Relaxed structures from a DFT study of these cases:
- BaZrO3 (I4/mcm)
- perovskite BaZrO3; stress-free
- ilmenite-type BaZrO3; stress-free
- 4H hexagonal BaZrO3; stress-free
- defect-pyrochlore BaZrO3; stress-free

They can include metastable forms, forms that only their symmetry keeps from distorting, and reference structures, such as a clean host or a free molecule. Many lattices were held, and may come from another functional. Learned potentials proposed many of the starting structures, and made any amorphous part.

A crystal, started in the ilmenite structure (BaZrO3), relaxed in PBEsol with the lattice free:
{"group": "R-3", "cell": {"a": 5.733, "c": 16.875}, "sites": [["Ba", "6c", 0, 0, 0.3706], ["O", "18f", 0.0123, 0.5891, 0.4282], ["Zr", "6c", 0, 0, 0.157]]}

A crystal, started in the ilmenite structure (BaZrO3), loosely relaxed in r2SCAN+rVV10 with the lattice free:
{"group": "R-3", "cell": {"a": 5.756, "c": 16.945}, "sites": [["Ba", "6c", 0, 0, 0.3708], ["O", "18f", 0.0118, 0.5875, 0.4284], ["Zr", "6c", 0, 0, 0.1569]]}

A crystal, started in the ilmenite structure (BaZrO3), loosely relaxed in LDA with the lattice free:
{"group": "R-3", "cell": {"a": 5.69, "c": 16.682}, "sites": [["Ba", "6c", 0, 0, 0.3704], ["O", "18f", 0.0131, 0.5878, 0.4277], ["Zr", "6c", 0, 0, 0.1567]]}

A crystal, started in the hexagonal perovskite structure (BaZrO3), relaxed in PBEsol with the lattice free:
{"group": "P31c", "cell": {"a": 6.019, "c": 10.106}, "sites": [["Ba", "2a", 0, 0, 0.051], ["Ba", "2b", "1/3", "2/3", 0.7486], ["O", "6c", 0.001, 0.4463, 0.4875], ["O", "6c", 0.1299, 0.7555, 0.2346], ["Zr", "2b", "1/3", "2/3", 0.0952], ["Zr", "2b", "1/3", "2/3", 0.381]]}

A crystal, started in the hexagonal perovskite structure (BaZrO3), loosely relaxed in r2SCAN+rVV10 with the lattice free:
{"group": "P31c", "cell": {"a": 6.027, "c": 10.131}, "sites": [["Ba", "2a", 0, 0, 0.0421], ["Ba", "2b", "1/3", "2/3", 0.7474], ["O", "6c", 0.0013, 0.4538, 0.4889], ["O", "6c", 0.1372, 0.7659, 0.236], ["Zr", "2b", "1/3", "2/3", 0.0968], ["Zr", "2b", "1/3", "2/3", 0.3812]]}

A crystal, started in the hexagonal perovskite structure (BaZrO3), loosely relaxed in LDA with the lattice free:
{"group": "P31c", "cell": {"a": 5.968, "c": 10.02}, "sites": [["Ba", "2a", 0, 0, 0.0496], ["Ba", "2b", "1/3", "2/3", 0.748], ["O", "6c", 0.0012, 0.445, 0.488], ["O", "6c", 0.1294, 0.7563, 0.2349], ["Zr", "2b", "1/3", "2/3", 0.095], ["Zr", "2b", "1/3", "2/3", 0.381]]}

A crystal, started in the pyrochlore structure (BaZrO3), relaxed in PBEsol with the lattice free:
{"group": "Fd-3m", "origin": 2, "cell": {"a": 10.856}, "sites": [["Ba", "16d", 0, 0, 0.5], ["O", "48f", 0.0796, 0.375, 0.375], ["Zr", "16c", 0, 0, 0]]}

A crystal, started in the pyrochlore structure (BaZrO3), loosely relaxed in r2SCAN+rVV10 with the lattice free:
{"group": "Fd-3m", "origin": 2, "cell": {"a": 10.9}, "sites": [["Ba", "16d", 0, 0, 0.5], ["O", "48f", 0.0786, 0.375, 0.375], ["Zr", "16c", 0, 0, 0]]}

A crystal, started in the pyrochlore structure (BaZrO3), loosely relaxed in LDA with the lattice free:
{"group": "Fd-3m", "origin": 2, "cell": {"a": 10.767}, "sites": [["Ba", "16d", 0, 0, 0.5], ["O", "48f", 0.0801, 0.375, 0.375], ["Zr", "16c", 0, 0, 0]]}
